Relaxed structures from a DFT study of a neutral C atom on Si's site in clean Si(001)-2×1

They can include metastable forms and reference structures, such as a clean host or a free molecule. Learned potentials proposed many of the starting structures, and made any amorphous part.

A slab (CH32Si223), relaxed in r2SCAN+rVV10 with the first 64 atoms held:
256
Lattice="15.3748 0 0 0 15.3748 0 0 0 32.5" pbc="T T F"
H 1.133 1.922 6
H 2.711 1.922 6
H 4.977 1.922 6
H 6.554 1.922 6
H 8.82 1.922 6
H 10.398 1.922 6
H 12.664 1.922 6
H 14.242 1.922 6
H 1.133 5.766 6
H 2.711 5.766 6
H 4.977 5.766 6
H 6.554 5.766 6
H 8.82 5.766 6
H 10.398 5.766 6
H 12.664 5.766 6
H 14.242 5.766 6
H 1.133 9.609 6
H 2.711 9.609 6
H 4.977 9.609 6
H 6.554 9.609 6
H 8.82 9.609 6
H 10.398 9.609 6
H 12.664 9.609 6
H 14.242 9.609 6
H 1.133 13.453 6
H 2.711 13.453 6
H 4.977 13.453 6
H 6.554 13.453 6
H 8.82 13.453 6
H 10.398 13.453 6
H 12.664 13.453 6
H 14.242 13.453 6
Si 0 1.922 6.968
Si 3.844 1.922 6.968
Si 7.687 1.922 6.968
Si 11.531 1.922 6.968
Si 0 5.766 6.968
Si 3.844 5.766 6.968
Si 7.687 5.766 6.968
Si 11.531 5.766 6.968
Si 0 9.609 6.968
Si 3.844 9.609 6.968
Si 7.687 9.609 6.968
Si 11.531 9.609 6.968
Si 0 13.453 6.968
Si 3.844 13.453 6.968
Si 7.687 13.453 6.968
Si 11.531 13.453 6.968
Si 0 0 8.327
Si 3.844 0 8.327
Si 7.687 0 8.327
Si 11.531 0 8.327
Si 0 3.844 8.327
Si 3.844 3.844 8.327
Si 7.687 3.844 8.327
Si 11.531 3.844 8.327
Si 0 7.687 8.327
Si 3.844 7.687 8.327
Si 7.687 7.687 8.327
Si 11.531 7.687 8.327
Si 0 11.531 8.327
Si 3.844 11.531 8.327
Si 7.687 11.531 8.327
Si 11.531 11.531 8.327
Si 5.766 -0.001 9.687
Si 9.61 -0.001 9.68
Si 13.453 0 9.687
Si 1.921 3.842 9.682
Si 5.766 3.843 9.687
Si 9.609 3.843 9.68
Si 13.453 3.843 9.687
Si 1.922 7.689 9.682
Si 5.766 7.688 9.687
Si 9.61 7.688 9.68
Si 13.453 7.688 9.687
Si 1.922 11.535 9.683
Si 5.766 11.531 9.687
Si 9.609 11.532 9.68
Si 13.452 11.532 9.687
Si 1.922 15.371 9.683
Si 1.922 1.918 11.038
Si 5.767 1.921 11.048
Si 9.609 1.921 11.034
Si 13.452 1.921 11.048
Si 1.922 5.766 11.036
Si 5.766 5.765 11.047
Si 9.609 5.766 11.034
Si 13.453 5.766 11.047
Si 1.922 9.614 11.038
Si 5.766 9.611 11.048
Si 9.609 9.611 11.034
Si 13.452 9.611 11.048
Si 1.922 13.453 11.048
Si 5.767 13.453 11.048
Si 9.609 13.453 11.037
Si 13.451 13.453 11.048
Si 0.005 1.916 12.401
Si 3.838 1.919 12.4
Si 7.697 1.92 12.4
Si 11.523 1.92 12.4
Si 0.006 5.766 12.4
Si 3.838 5.765 12.4
Si 7.696 5.766 12.398
Si 11.523 5.765 12.398
Si 0.006 9.612 12.4
Si 3.838 9.615 12.401
Si 7.696 9.611 12.4
Si 11.522 9.611 12.4
Si -0.001 13.452 12.408
Si 3.845 13.454 12.408
Si 7.695 13.454 12.402
Si 11.524 13.452 12.402
Si 3.84 0.002 13.768
Si 7.697 0 13.763
Si 11.514 -0.001 13.76
Si 0.016 3.84 13.754
Si 3.839 3.841 13.756
Si 7.706 3.843 13.755
Si 11.523 3.843 13.756
Si 0.005 7.691 13.756
Si 3.828 7.691 13.754
Si 7.696 7.688 13.756
Si 11.513 7.688 13.755
Si 0.004 11.529 13.768
Si 3.846 11.533 13.77
Si 7.705 11.532 13.76
Si 11.521 11.531 13.763
Si 15.372 15.373 13.77
Si 5.774 0.011 15.111
Si 13.434 0 15.11
Si 1.927 3.841 15.135
Si 5.775 3.842 15.089
Si 9.615 3.844 15.14
Si 13.459 3.839 15.086
Si 1.917 7.69 15.135
Si 5.76 7.693 15.086
Si 9.604 7.687 15.14
Si 13.443 7.689 15.089
Si 1.925 11.537 15.136
Si 5.785 11.531 15.11
Si 9.613 11.534 15.146
Si 13.445 11.52 15.111
Si 1.919 15.369 15.136
Si 9.606 15.372 15.146
Si 5.762 5.768 16.424
Si 13.457 5.763 16.424
Si 1.925 1.915 16.497
Si 5.789 1.939 16.464
Si 9.613 1.922 16.51
Si 13.44 1.931 16.454
Si 1.922 5.766 16.499
Si 9.609 5.765 16.509
Si 1.918 9.617 16.497
Si 5.778 9.601 16.455
Si 9.606 9.609 16.51
Si 13.43 9.593 16.464
Si 13.437 13.446 16.456
Si 1.922 13.453 16.512
Si 5.781 13.46 16.456
Si 9.609 13.453 16.521
Si 3.88 1.924 17.823
Si 15.345 1.909 17.82
Si 3.88 5.771 17.818
Si 7.64 5.771 17.819
Si 11.578 5.76 17.819
Si 15.339 5.76 17.818
Si 3.874 9.623 17.82
Si 15.338 9.607 17.824
Si 15.333 13.448 17.832
Si 3.885 13.457 17.832
Si 7.684 1.948 17.867
Si 11.55 1.935 17.855
Si 7.669 9.596 17.855
Si 11.534 9.583 17.867
Si 11.553 13.439 17.863
Si 7.666 13.466 17.863
Si 3.934 0.007 19.184
Si 7.684 0.025 19.224
Si 11.616 0.006 19.2
Si 3.869 3.848 19.172
Si 15.306 3.829 19.164
Si 7.652 3.886 19.222
Si 11.537 3.868 19.214
Si 11.566 7.645 19.222
Si 3.913 7.702 19.164
Si 7.682 7.663 19.214
Si 15.35 7.683 19.172
Si 3.872 11.538 19.191
Si 7.602 11.525 19.2
Si 11.535 11.506 19.224
Si 15.284 11.525 19.184
Si 15.347 15.368 19.191
Si 1.89 3.851 20.42
Si 1.954 7.681 20.42
Si 1.883 11.534 20.422
Si 1.961 15.372 20.422
Si 9.673 0.078 20.473
Si 9.597 4.118 20.536
Si 9.621 7.413 20.536
Si 9.546 11.455 20.473
Si 5.733 3.845 20.621
Si 13.437 3.825 20.618
Si 5.781 7.706 20.618
Si 13.486 7.685 20.621
Si 5.799 0.014 20.665
Si 5.73 11.541 20.667
Si 13.42 11.516 20.665
Si 13.489 15.364 20.666
C 9.609 5.765 21.555
Si 1.924 1.924 21.743
Si 1.92 9.608 21.743
Si 9.613 2.082 21.807
Si 1.922 5.766 21.769
Si 9.605 9.45 21.806
Si 1.921 13.454 21.76
Si 9.609 13.454 21.756
Si 5.842 5.778 21.97
Si 13.376 5.753 21.97
Si 5.756 1.942 22.054
Si 13.458 1.918 22.055
Si 5.761 9.612 22.055
Si 13.462 9.588 22.055
Si 13.453 13.437 22.067
Si 5.766 13.469 22.067
Si 8.1 5.738 22.842
Si 11.118 5.791 22.842
Si 3.727 1.826 23.292
Si 0.118 2.026 23.29
Si 7.766 2.115 23.322
Si 0.04 5.657 23.286
Si 3.803 5.874 23.286
Si 11.452 9.415 23.321
Si 3.726 9.505 23.29
Si 0.117 9.704 23.291
Si 0.11 13.337 23.308
Si 7.805 13.418 23.296
Si 11.413 13.487 23.295
Si 3.733 13.569 23.308
Si 11.469 1.759 23.374
Si 7.751 9.771 23.373
Si 10.486 3.766 23.899
Si 8.731 7.764 23.901
Si 8.67 0.088 24.05
Si 2.868 3.868 24.018
Si 0.976 7.662 24.018
Si 10.547 11.442 24.047
Si 2.847 11.535 24.032
Si 0.995 15.37 24.033
Si 8.287 4.074 24.567
Si 10.93 7.455 24.567
Si 0.636 3.853 24.733
Si 3.208 7.677 24.732
Si 3.216 0.013 24.758
Si 0.627 11.517 24.758
Si 8.328 11.595 24.76
Si 10.891 15.309 24.759

A slab (CH32Si223), relaxed in r2SCAN+rVV10 with the first 64 atoms held:
256
Lattice="15.3748 0 0 0 15.3748 0 0 0 32.5" pbc="T T F"
H 1.133 1.922 6
H 2.711 1.922 6
H 4.977 1.922 6
H 6.554 1.922 6
H 8.82 1.922 6
H 10.398 1.922 6
H 12.664 1.922 6
H 14.242 1.922 6
H 1.133 5.766 6
H 2.711 5.766 6
H 4.977 5.766 6
H 6.554 5.766 6
H 8.82 5.766 6
H 10.398 5.766 6
H 12.664 5.766 6
H 14.242 5.766 6
H 1.133 9.609 6
H 2.711 9.609 6
H 4.977 9.609 6
H 6.554 9.609 6
H 8.82 9.609 6
H 10.398 9.609 6
H 12.664 9.609 6
H 14.242 9.609 6
H 1.133 13.453 6
H 2.711 13.453 6
H 4.977 13.453 6
H 6.554 13.453 6
H 8.82 13.453 6
H 10.398 13.453 6
H 12.664 13.453 6
H 14.242 13.453 6
Si 0 1.922 6.968
Si 3.844 1.922 6.968
Si 7.687 1.922 6.968
Si 11.531 1.922 6.968
Si 0 5.766 6.968
Si 3.844 5.766 6.968
Si 7.687 5.766 6.968
Si 11.531 5.766 6.968
Si 0 9.609 6.968
Si 3.844 9.609 6.968
Si 7.687 9.609 6.968
Si 11.531 9.609 6.968
Si 0 13.453 6.968
Si 3.844 13.453 6.968
Si 7.687 13.453 6.968
Si 11.531 13.453 6.968
Si 0 0 8.327
Si 3.844 0 8.327
Si 7.687 0 8.327
Si 11.531 0 8.327
Si 0 3.844 8.327
Si 3.844 3.844 8.327
Si 7.687 3.844 8.327
Si 11.531 3.844 8.327
Si 0 7.687 8.327
Si 3.844 7.687 8.327
Si 7.687 7.687 8.327
Si 11.531 7.687 8.327
Si 0 11.531 8.327
Si 3.844 11.531 8.327
Si 7.687 11.531 8.327
Si 11.531 11.531 8.327
Si 5.766 0 9.687
Si 9.609 -0.001 9.68
Si 13.452 0 9.687
Si 1.922 3.842 9.682
Si 5.766 3.843 9.687
Si 9.61 3.843 9.68
Si 13.453 3.843 9.687
Si 1.921 7.689 9.682
Si 5.766 7.688 9.687
Si 9.609 7.688 9.68
Si 13.453 7.688 9.687
Si 1.922 11.535 9.683
Si 5.766 11.531 9.687
Si 9.61 11.532 9.68
Si 13.453 11.531 9.687
Si 1.922 15.371 9.683
Si 1.922 1.918 11.037
Si 5.766 1.921 11.048
Si 9.609 1.921 11.034
Si 13.452 1.921 11.048
Si 1.922 5.766 11.036
Si 5.766 5.766 11.047
Si 9.609 5.766 11.034
Si 13.452 5.765 11.047
Si 1.921 9.613 11.037
Si 5.767 9.611 11.048
Si 9.609 9.611 11.034
Si 13.452 9.611 11.048
Si 1.922 13.453 11.048
Si 5.767 13.453 11.048
Si 9.609 13.453 11.037
Si 13.451 13.453 11.048
Si 0.006 1.918 12.4
Si 3.838 1.917 12.402
Si 7.696 1.92 12.4
Si 11.522 1.92 12.4
Si 0.006 5.765 12.4
Si 3.838 5.766 12.4
Si 7.696 5.765 12.398
Si 11.523 5.766 12.398
Si 0.005 9.614 12.402
Si 3.838 9.613 12.4
Si 7.697 9.611 12.4
Si 11.522 9.611 12.4
Si -0.001 13.453 12.408
Si 3.845 13.453 12.409
Si 7.695 13.452 12.402
Si 11.524 13.454 12.402
Si 0.004 0.001 13.768
Si 3.846 -0.001 13.77
Si 7.705 -0.001 13.761
Si 11.521 0.001 13.763
Si 0.005 3.84 13.756
Si 3.828 3.841 13.754
Si 7.696 3.842 13.756
Si 11.513 3.844 13.755
Si 0.016 7.69 13.754
Si 3.838 7.691 13.756
Si 7.706 7.687 13.755
Si 11.522 7.689 13.756
Si 3.839 11.53 13.768
Si 7.697 11.53 13.763
Si 11.514 11.533 13.761
Si 15.372 11.532 13.77
Si 5.785 0 15.11
Si 13.445 0.011 15.111
Si 1.917 3.841 15.135
Si 5.76 3.839 15.086
Si 9.604 3.844 15.14
Si 13.444 3.842 15.089
Si 1.927 7.69 15.135
Si 5.775 7.689 15.089
Si 9.614 7.687 15.14
Si 13.458 7.692 15.087
Si 1.919 11.537 15.136
Si 5.774 11.52 15.111
Si 9.606 11.534 15.147
Si 13.434 11.531 15.11
Si 1.925 15.369 15.137
Si 9.613 15.372 15.147
Si 5.762 5.763 16.425
Si 13.457 5.768 16.425
Si 1.918 1.915 16.497
Si 5.778 1.931 16.454
Si 9.606 1.922 16.51
Si 13.43 1.939 16.463
Si 1.922 5.766 16.499
Si 9.609 5.766 16.509
Si 1.925 9.616 16.497
Si 5.788 9.592 16.463
Si 9.612 9.609 16.51
Si 13.44 9.601 16.454
Si 5.782 13.446 16.457
Si 1.922 13.453 16.513
Si 9.609 13.453 16.521
Si 13.437 13.46 16.457
Si 3.874 1.908 17.82
Si 15.339 1.925 17.824
Si 3.88 5.759 17.818
Si 7.64 5.76 17.819
Si 11.578 5.771 17.82
Si 15.339 5.772 17.819
Si 3.88 9.605 17.823
Si 15.344 9.624 17.82
Si 3.885 13.447 17.833
Si 15.333 13.459 17.833
Si 7.669 1.936 17.855
Si 11.536 1.948 17.866
Si 7.683 9.583 17.866
Si 11.55 9.596 17.855
Si 7.666 13.44 17.864
Si 11.553 13.466 17.864
Si 7.603 0.006 19.2
Si 11.536 0.026 19.224
Si 15.286 0.008 19.185
Si 3.913 3.829 19.164
Si 15.35 3.848 19.173
Si 7.683 3.868 19.213
Si 11.568 3.886 19.222
Si 7.651 7.645 19.222
Si 3.868 7.683 19.172
Si 11.536 7.663 19.214
Si 15.305 7.702 19.164
Si 3.933 11.523 19.185
Si 7.683 11.505 19.224
Si 11.616 11.525 19.2
Si 15.345 11.539 19.191
Si 3.873 15.367 19.19
Si 1.954 3.85 20.421
Si 1.889 7.681 20.421
Si 1.959 11.534 20.422
Si 1.885 15.372 20.422
Si 9.547 0.077 20.473
Si 9.623 4.117 20.535
Si 9.596 7.414 20.535
Si 9.672 11.454 20.473
Si 5.782 3.825 20.617
Si 13.486 3.846 20.622
Si 5.732 7.685 20.622
Si 13.437 7.707 20.618
Si 13.42 0.015 20.666
Si 5.798 11.515 20.665
Si 13.488 11.543 20.667
Si 5.73 15.363 20.666
C 9.609 5.766 21.554
Si 1.924 1.923 21.743
Si 1.92 9.608 21.743
Si 9.611 2.08 21.808
Si 1.922 5.766 21.77
Si 9.608 9.451 21.808
Si 1.922 13.453 21.761
Si 9.609 13.453 21.754
Si 5.842 5.752 21.97
Si 13.377 5.779 21.97
Si 5.763 1.918 22.054
Si 13.464 1.943 22.057
Si 5.754 9.587 22.056
Si 13.455 9.614 22.055
Si 5.765 13.435 22.066
Si 13.453 13.47 22.067
Si 11.117 5.741 22.842
Si 8.101 5.79 22.842
Si 0.121 1.826 23.291
Si 3.729 2.024 23.291
Si 11.456 2.117 23.327
Si 3.804 5.657 23.287
Si 0.04 5.873 23.287
Si 7.762 9.413 23.326
Si 0.115 9.506 23.291
Si 3.723 9.705 23.29
Si 3.734 13.336 23.309
Si 11.411 13.426 23.293
Si 7.806 13.481 23.292
Si 0.111 13.569 23.309
Si 7.752 1.757 23.372
Si 11.465 9.775 23.372
Si 8.738 3.764 23.895
Si 10.48 7.767 23.896
Si 0.978 3.869 24.018
Si 2.866 7.662 24.017
Si 0.991 11.536 24.037
Si 2.855 15.369 24.039
Si 10.549 0.093 24.055
Si 8.666 11.438 24.054
Si 10.935 4.079 24.571
Si 8.284 7.451 24.571
Si 3.209 3.853 24.732
Si 0.635 7.678 24.732
Si 0.633 0.014 24.757
Si 3.214 11.516 24.757
Si 10.891 11.6 24.756
Si 8.324 15.306 24.755

A slab (CH32Si223), relaxed in r2SCAN+rVV10 with the first 64 atoms held:
256
Lattice="15.3748 0 0 0 15.3748 0 0 0 32.5" pbc="T T F"
H 1.133 1.922 6
H 2.711 1.922 6
H 4.977 1.922 6
H 6.554 1.922 6
H 8.82 1.922 6
H 10.398 1.922 6
H 12.664 1.922 6
H 14.242 1.922 6
H 1.133 5.766 6
H 2.711 5.766 6
H 4.977 5.766 6
H 6.554 5.766 6
H 8.82 5.766 6
H 10.398 5.766 6
H 12.664 5.766 6
H 14.242 5.766 6
H 1.133 9.609 6
H 2.711 9.609 6
H 4.977 9.609 6
H 6.554 9.609 6
H 8.82 9.609 6
H 10.398 9.609 6
H 12.664 9.609 6
H 14.242 9.609 6
H 1.133 13.453 6
H 2.711 13.453 6
H 4.977 13.453 6
H 6.554 13.453 6
H 8.82 13.453 6
H 10.398 13.453 6
H 12.664 13.453 6
H 14.242 13.453 6
Si 0 1.922 6.968
Si 3.844 1.922 6.968
Si 7.687 1.922 6.968
Si 11.531 1.922 6.968
Si 0 5.766 6.968
Si 3.844 5.766 6.968
Si 7.687 5.766 6.968
Si 11.531 5.766 6.968
Si 0 9.609 6.968
Si 3.844 9.609 6.968
Si 7.687 9.609 6.968
Si 11.531 9.609 6.968
Si 0 13.453 6.968
Si 3.844 13.453 6.968
Si 7.687 13.453 6.968
Si 11.531 13.453 6.968
Si 0 0 8.327
Si 3.844 0 8.327
Si 7.687 0 8.327
Si 11.531 0 8.327
Si 0 3.844 8.327
Si 3.844 3.844 8.327
Si 7.687 3.844 8.327
Si 11.531 3.844 8.327
Si 0 7.687 8.327
Si 3.844 7.687 8.327
Si 7.687 7.687 8.327
Si 11.531 7.687 8.327
Si 0 11.531 8.327
Si 3.844 11.531 8.327
Si 7.687 11.531 8.327
Si 11.531 11.531 8.327
Si 1.921 0 9.68
Si 5.766 0 9.689
Si 9.611 0 9.68
Si 13.453 0 9.697
Si 1.921 3.845 9.679
Si 5.765 3.844 9.687
Si 9.609 3.845 9.679
Si 13.453 3.845 9.689
Si 1.922 7.687 9.679
Si 5.766 7.687 9.687
Si 9.61 7.687 9.679
Si 13.453 7.687 9.689
Si 1.921 11.53 9.679
Si 5.765 11.531 9.687
Si 9.609 11.53 9.679
Si 13.453 11.53 9.689
Si 1.92 1.924 11.033
Si 5.765 1.924 11.049
Si 9.611 1.924 11.033
Si 1.922 5.766 11.033
Si 5.765 5.766 11.048
Si 9.61 5.766 11.033
Si 1.922 9.609 11.033
Si 5.765 9.609 11.048
Si 9.61 9.609 11.033
Si 1.92 13.451 11.033
Si 5.765 13.451 11.05
Si 9.611 13.451 11.033
Si 13.453 1.929 11.058
Si 13.453 5.766 11.052
Si 13.453 9.609 11.052
Si 13.453 13.445 11.058
Si 0.013 1.93 12.407
Si 3.833 1.925 12.398
Si 7.698 1.924 12.398
Si 11.518 1.932 12.408
Si 0.011 5.767 12.402
Si 3.834 5.767 12.398
Si 7.697 5.767 12.398
Si 11.52 5.767 12.402
Si 0.011 9.607 12.402
Si 3.834 9.609 12.398
Si 7.697 9.608 12.398
Si 11.521 9.608 12.402
Si 0.013 13.444 12.407
Si 11.518 13.443 12.408
Si 3.832 13.45 12.398
Si 7.698 13.45 12.398
Si 3.823 0 13.749
Si 0.008 0 13.753
Si 7.699 0 13.75
Si 11.515 0 13.751
Si 3.832 3.847 13.759
Si 7.707 3.846 13.757
Si 0.028 3.855 13.772
Si 11.511 3.856 13.775
Si 0.012 7.687 13.761
Si 3.827 7.688 13.757
Si 7.696 7.687 13.758
Si 11.511 7.688 13.76
Si 0.028 11.519 13.772
Si 3.832 11.529 13.759
Si 7.707 11.528 13.757
Si 11.511 11.519 13.775
Si 1.914 0 15.135
Si 5.759 0 15.072
Si 9.608 0 15.134
Si 13.447 0 15.082
Si 5.771 3.845 15.08
Si 13.459 3.848 15.089
Si 1.921 7.687 15.149
Si 5.759 7.688 15.087
Si 9.601 7.687 15.148
Si 13.447 7.687 15.085
Si 5.772 11.53 15.08
Si 13.46 11.527 15.089
Si 1.941 3.864 15.169
Si 9.598 3.865 15.169
Si 1.941 11.511 15.169
Si 9.598 11.51 15.169
Si 5.766 1.919 16.418
Si 13.453 1.921 16.429
Si 5.765 5.763 16.429
Si 13.454 5.769 16.434
Si 5.765 9.612 16.429
Si 13.454 9.605 16.435
Si 5.766 13.456 16.418
Si 13.454 13.453 16.429
Si 1.916 1.921 16.506
Si 9.615 1.921 16.505
Si 1.916 13.454 16.506
Si 9.615 13.454 16.505
Si 1.95 5.795 16.552
Si 9.58 5.796 16.553
Si 1.95 9.579 16.552
Si 9.58 9.578 16.553
Si 3.882 1.92 17.809
Si 7.65 1.918 17.809
Si 11.576 1.92 17.828
Si 15.33 1.919 17.83
Si 11.569 5.767 17.829
Si 15.337 5.77 17.832
Si 11.569 9.607 17.829
Si 15.337 9.606 17.832
Si 3.882 13.455 17.809
Si 7.65 13.458 17.809
Si 11.576 13.454 17.828
Si 15.33 13.457 17.83
Si 3.933 5.81 17.882
Si 7.597 5.814 17.883
Si 3.933 9.564 17.882
Si 7.597 9.562 17.883
Si 3.928 0 19.161
Si 7.661 0 19.168
Si 11.628 0 19.19
Si 15.334 0 19.197
Si 3.878 3.842 19.159
Si 7.602 3.842 19.154
Si 11.567 3.842 19.185
Si 15.285 3.842 19.182
Si 0 7.688 19.187
Si 11.578 7.687 19.178
Si 3.878 11.533 19.16
Si 7.602 11.533 19.154
Si 11.567 11.532 19.185
Si 15.285 11.533 19.182
Si 4.175 7.687 19.344
Si 7.389 7.687 19.355
Si 1.96 0.001 20.406
Si 9.647 0 20.408
Si 1.893 3.845 20.401
Si 9.571 3.844 20.4
Si 2.041 7.688 20.393
Si 9.552 7.687 20.383
Si 1.893 11.532 20.401
Si 9.571 11.53 20.4
Si 5.797 0 20.621
Si 5.737 3.925 20.609
C 5.781 7.688 20.575
Si 5.737 11.449 20.609
Si 13.483 0 20.69
Si 13.421 3.843 20.666
Si 13.479 7.688 20.661
Si 13.421 11.532 20.666
Si 1.937 1.924 21.735
Si 9.608 1.924 21.736
Si 1.907 5.774 21.721
Si 9.612 5.778 21.713
Si 1.907 9.603 21.72
Si 9.612 9.596 21.712
Si 1.936 13.452 21.736
Si 9.608 13.451 21.737
Si 5.76 6.054 21.768
Si 5.76 9.321 21.767
Si 5.768 1.96 22.008
Si 5.768 13.415 22.008
Si 13.455 1.934 22.09
Si 13.444 5.767 22.065
Si 13.444 9.608 22.065
Si 13.455 13.441 22.09
Si 7.724 5.74 23.146
Si 7.724 9.634 23.146
Si 3.787 5.95 23.16
Si 3.786 9.426 23.161
Si 3.763 1.814 23.261
Si 11.397 1.83 23.312
Si 0.144 2.041 23.299
Si 7.778 2.03 23.257
Si 0.115 5.666 23.284
Si 11.399 5.883 23.287
Si 11.399 9.494 23.285
Si 0.115 9.707 23.284
Si 0.143 13.331 23.3
Si 7.778 13.343 23.257
Si 11.398 13.548 23.313
Si 3.763 13.562 23.261
Si 2.958 3.893 23.924
Si 2.958 11.482 23.924
Si 8.642 -0.001 24.023
Si 10.468 3.87 23.997
Si 1.022 7.686 23.996
Si 8.67 7.687 23.974
Si 10.468 11.508 23.997
Si 1.022 15.373 24.018
Si 8.21 3.91 24.642
Si 8.21 11.463 24.642
Si 3.249 0 24.728
Si 10.862 0.002 24.75
Si 0.747 3.873 24.717
Si 3.254 7.688 24.697
Si 0.746 11.499 24.718
Si 10.879 7.689 24.764
